Relaxed structures from a DFT study of a single Ir adatom at a B step (with a triangular microfacet), with Al in every second site of its edge, of Ir(111)

They can include metastable forms and reference structures, such as a clean host or a free molecule. Learned potentials proposed many of the starting structures, and made any amorphous part.

A clean slab (Al2Ir94), relaxed in r2SCAN+rVV10 with the first 48 atoms held:
96
Lattice="10.8442 0 0 0 12.7159 0 0 0 24.9" pbc="T T F"
Ir 0 4.624 2
Ir 2.711 4.624 2
Ir 5.422 4.624 2
Ir 8.133 4.624 2
Ir 1.356 6.936 2.409
Ir 4.067 6.936 2.409
Ir 6.778 6.936 2.409
Ir 9.489 6.936 2.409
Ir 0 9.248 2.817
Ir 2.711 9.248 2.817
Ir 5.422 9.248 2.817
Ir 8.133 9.248 2.817
Ir 1.356 11.56 3.226
Ir 4.067 11.56 3.226
Ir 6.778 11.56 3.226
Ir 9.489 11.56 3.226
Ir 0 1.156 3.635
Ir 2.711 1.156 3.635
Ir 5.422 1.156 3.635
Ir 8.133 1.156 3.635
Ir 1.356 3.468 4.043
Ir 4.067 3.468 4.043
Ir 6.778 3.468 4.043
Ir 9.489 3.468 4.043
Ir 0 5.78 4.452
Ir 2.711 5.78 4.452
Ir 5.422 5.78 4.452
Ir 8.133 5.78 4.452
Ir 1.356 8.092 4.861
Ir 4.067 8.092 4.861
Ir 6.778 8.092 4.861
Ir 9.489 8.092 4.861
Ir 0 10.404 5.27
Ir 2.711 10.404 5.27
Ir 5.422 10.404 5.27
Ir 8.133 10.404 5.27
Ir 1.356 0 5.678
Ir 4.067 0 5.678
Ir 6.778 0 5.678
Ir 9.489 0 5.678
Ir 0 2.312 6.087
Ir 2.711 2.312 6.087
Ir 5.422 2.312 6.087
Ir 8.133 2.312 6.087
Ir 1.356 4.624 6.496
Ir 4.067 4.624 6.496
Ir 6.778 4.624 6.496
Ir 9.489 4.624 6.496
Ir -0.001 6.931 6.877
Ir 2.712 6.931 6.877
Ir 5.421 6.931 6.877
Ir 8.134 6.931 6.877
Ir 1.356 9.238 7.296
Ir 4.067 9.236 7.301
Ir 6.778 9.238 7.296
Ir 9.489 9.236 7.301
Ir 2.714 11.558 7.689
Ir 5.42 11.558 7.689
Ir 8.136 11.558 7.689
Ir 10.842 11.558 7.689
Ir 1.356 1.14 8.104
Ir 4.067 1.15 8.119
Ir 6.778 1.14 8.104
Ir 9.489 1.15 8.119
Ir 2.714 3.446 8.498
Ir 5.419 3.446 8.498
Ir 8.136 3.446 8.498
Ir 10.841 3.446 8.498
Ir 1.356 5.79 8.929
Ir 4.067 5.779 8.911
Ir 6.778 5.79 8.929
Ir 9.489 5.779 8.911
Ir 0.003 8.134 9.396
Ir 2.708 8.134 9.396
Ir 5.425 8.134 9.396
Ir 8.13 8.134 9.396
Ir 4.067 10.42 9.698
Ir 9.489 10.42 9.698
Ir 1.356 10.452 9.716
Ir 6.778 10.452 9.716
Ir 0.003 0.005 10.111
Ir 2.708 0.005 10.111
Ir 5.425 0.005 10.111
Ir 8.13 0.005 10.111
Ir 1.356 2.298 10.511
Ir 4.067 2.334 10.512
Ir 6.778 2.298 10.511
Ir 9.489 2.334 10.512
Ir 0.029 4.57 10.904
Ir 2.682 4.57 10.904
Ir 5.451 4.57 10.904
Ir 8.104 4.57 10.904
Ir 1.356 6.837 11.277
Al 4.067 6.804 11.289
Ir 6.778 6.837 11.277
Al 9.489 6.804 11.289

A clean slab (Al2Ir94), relaxed in PBEsol with the first 48 atoms held:
96
Lattice="10.834 0 0 0 12.704 0 0 0 24.8766" pbc="T T F"
Ir 0 4.62 1.998
Ir 2.708 4.62 1.998
Ir 5.417 4.62 1.998
Ir 8.125 4.62 1.998
Ir 1.354 6.929 2.406
Ir 4.063 6.929 2.406
Ir 6.771 6.929 2.406
Ir 9.48 6.929 2.406
Ir 0 9.239 2.815
Ir 2.708 9.239 2.815
Ir 5.417 9.239 2.815
Ir 8.125 9.239 2.815
Ir 1.354 11.549 3.223
Ir 4.063 11.549 3.223
Ir 6.771 11.549 3.223
Ir 9.48 11.549 3.223
Ir 0 1.155 3.631
Ir 2.708 1.155 3.631
Ir 5.417 1.155 3.631
Ir 8.125 1.155 3.631
Ir 1.354 3.465 4.04
Ir 4.063 3.465 4.04
Ir 6.771 3.465 4.04
Ir 9.48 3.465 4.04
Ir 0 5.775 4.448
Ir 2.708 5.775 4.448
Ir 5.417 5.775 4.448
Ir 8.125 5.775 4.448
Ir 1.354 8.084 4.856
Ir 4.063 8.084 4.856
Ir 6.771 8.084 4.856
Ir 9.48 8.084 4.856
Ir 0 10.394 5.265
Ir 2.708 10.394 5.265
Ir 5.417 10.394 5.265
Ir 8.125 10.394 5.265
Ir 1.354 0 5.673
Ir 4.063 0 5.673
Ir 6.771 0 5.673
Ir 9.48 0 5.673
Ir 0 2.31 6.081
Ir 2.708 2.31 6.081
Ir 5.417 2.31 6.081
Ir 8.125 2.31 6.081
Ir 1.354 4.62 6.49
Ir 4.063 4.62 6.49
Ir 6.771 4.62 6.49
Ir 9.48 4.62 6.49
Ir -0.001 6.926 6.872
Ir 2.71 6.926 6.872
Ir 5.416 6.926 6.872
Ir 8.127 6.926 6.872
Ir 1.354 9.23 7.291
Ir 4.063 9.228 7.294
Ir 6.771 9.23 7.291
Ir 9.48 9.228 7.294
Ir 2.711 11.547 7.682
Ir 5.415 11.547 7.682
Ir 8.128 11.547 7.682
Ir 10.832 11.547 7.682
Ir 1.354 1.141 8.096
Ir 4.063 1.148 8.108
Ir 6.771 1.141 8.096
Ir 9.48 1.148 8.108
Ir 2.712 3.443 8.49
Ir 5.414 3.443 8.49
Ir 8.129 3.443 8.49
Ir 10.831 3.443 8.49
Ir 1.354 5.781 8.917
Ir 4.063 5.772 8.902
Ir 6.771 5.781 8.917
Ir 9.48 5.772 8.902
Ir 0.004 8.124 9.383
Ir 2.705 8.124 9.383
Ir 5.421 8.124 9.383
Ir 8.122 8.124 9.383
Ir 1.354 10.441 9.704
Ir 4.063 10.412 9.688
Ir 6.771 10.441 9.704
Ir 9.48 10.412 9.688
Ir 0.003 0.005 10.099
Ir 2.706 0.005 10.099
Ir 5.42 0.005 10.099
Ir 8.123 0.005 10.099
Ir 1.354 2.295 10.499
Ir 4.063 2.327 10.5
Ir 6.771 2.295 10.499
Ir 9.48 2.327 10.5
Ir 0.028 4.563 10.892
Ir 2.68 4.563 10.892
Ir 5.445 4.563 10.892
Ir 8.097 4.563 10.892
Ir 1.354 6.826 11.262
Al 4.063 6.799 11.288
Ir 6.771 6.826 11.262
Al 9.48 6.799 11.288

A clean slab (Al2Ir94), relaxed in RPBE with the first 48 atoms held:
96
Lattice="10.9924 0 0 0 12.8898 0 0 0 25.2404" pbc="T T F"
Ir 0 4.687 2.027
Ir 2.748 4.687 2.027
Ir 5.496 4.687 2.027
Ir 8.244 4.687 2.027
Ir 1.374 7.031 2.442
Ir 4.122 7.031 2.442
Ir 6.87 7.031 2.442
Ir 9.618 7.031 2.442
Ir 0 9.374 2.856
Ir 2.748 9.374 2.856
Ir 5.496 9.374 2.856
Ir 8.244 9.374 2.856
Ir 1.374 11.718 3.27
Ir 4.122 11.718 3.27
Ir 6.87 11.718 3.27
Ir 9.618 11.718 3.27
Ir 0 1.172 3.685
Ir 2.748 1.172 3.685
Ir 5.496 1.172 3.685
Ir 8.244 1.172 3.685
Ir 1.374 3.515 4.099
Ir 4.122 3.515 4.099
Ir 6.87 3.515 4.099
Ir 9.618 3.515 4.099
Ir 0 5.859 4.513
Ir 2.748 5.859 4.513
Ir 5.496 5.859 4.513
Ir 8.244 5.859 4.513
Ir 1.374 8.203 4.927
Ir 4.122 8.203 4.927
Ir 6.87 8.203 4.927
Ir 9.618 8.203 4.927
Ir 0 10.546 5.342
Ir 2.748 10.546 5.342
Ir 5.496 10.546 5.342
Ir 8.244 10.546 5.342
Ir 1.374 0 5.756
Ir 4.122 0 5.756
Ir 6.87 0 5.756
Ir 9.618 0 5.756
Ir 0 2.344 6.17
Ir 2.748 2.344 6.17
Ir 5.496 2.344 6.17
Ir 8.244 2.344 6.17
Ir 1.374 4.687 6.585
Ir 4.122 4.687 6.585
Ir 6.87 4.687 6.585
Ir 9.618 4.687 6.585
Ir -0.001 7.025 6.969
Ir 2.749 7.025 6.969
Ir 5.495 7.025 6.969
Ir 8.245 7.025 6.969
Ir 1.374 9.364 7.394
Ir 4.122 9.361 7.399
Ir 6.87 9.364 7.394
Ir 9.618 9.361 7.399
Ir 2.751 11.716 7.79
Ir 5.494 11.716 7.79
Ir 8.247 11.716 7.79
Ir 10.99 11.716 7.79
Ir 1.374 1.158 8.212
Ir 4.122 1.166 8.225
Ir 6.87 1.158 8.212
Ir 9.618 1.166 8.225
Ir 2.752 3.494 8.611
Ir 5.493 3.494 8.611
Ir 8.248 3.494 8.611
Ir 10.989 3.494 8.611
Ir 1.374 5.87 9.049
Ir 4.122 5.858 9.028
Ir 6.87 5.87 9.049
Ir 9.618 5.858 9.028
Ir 0.004 8.247 9.526
Ir 2.745 8.247 9.526
Ir 5.5 8.247 9.526
Ir 8.241 8.247 9.526
Ir 1.374 10.596 9.843
Ir 4.122 10.565 9.826
Ir 6.87 10.596 9.843
Ir 9.618 10.565 9.826
Ir 0.004 0.005 10.245
Ir 2.745 0.005 10.245
Ir 5.5 0.005 10.245
Ir 8.241 0.005 10.245
Ir 1.374 2.327 10.652
Ir 6.87 2.327 10.652
Ir 4.122 2.364 10.653
Ir 9.618 2.364 10.653
Ir 0.03 4.628 11.052
Ir 2.719 4.628 11.052
Ir 5.526 4.628 11.052
Ir 8.215 4.628 11.052
Ir 1.374 6.925 11.434
Al 4.122 6.889 11.435
Ir 6.87 6.925 11.434
Al 9.618 6.889 11.435
